Relaxed point defects in ZrO2 (P42/mnm)

Each is one defect in a periodic cell, named by the atoms that it adds and removes. Nearby atoms may have rearranged, and its site needn't be the most stable one. Unless it was free, the lattice is the bulk crystal's, which may come from another functional.

One interstitial He atom (HeO8Zr4), relaxed in r2SCAN with the lattice free:
13
Lattice="-0.0113 9.6885 0 -0.017 14.5327 3.2518 4.9549 -14.5383 0" pbc="T T T"
O 4.087 1.017 1.512
O 0.941 8.734 1.512
Zr 2.52 2.456 1.607
Zr 2.508 7.295 1.607
O 4.085 -3.834 1.701
O 0.943 13.585 1.701
Zr 4.874 0.136 3.233
O 3.241 8.42 3.23
O 1.776 11.02 3.23
O 3.498 13.058 3.236
O 1.507 16.071 3.236
Zr 0.142 19.304 3.233
He 0.025 21.833 3.224
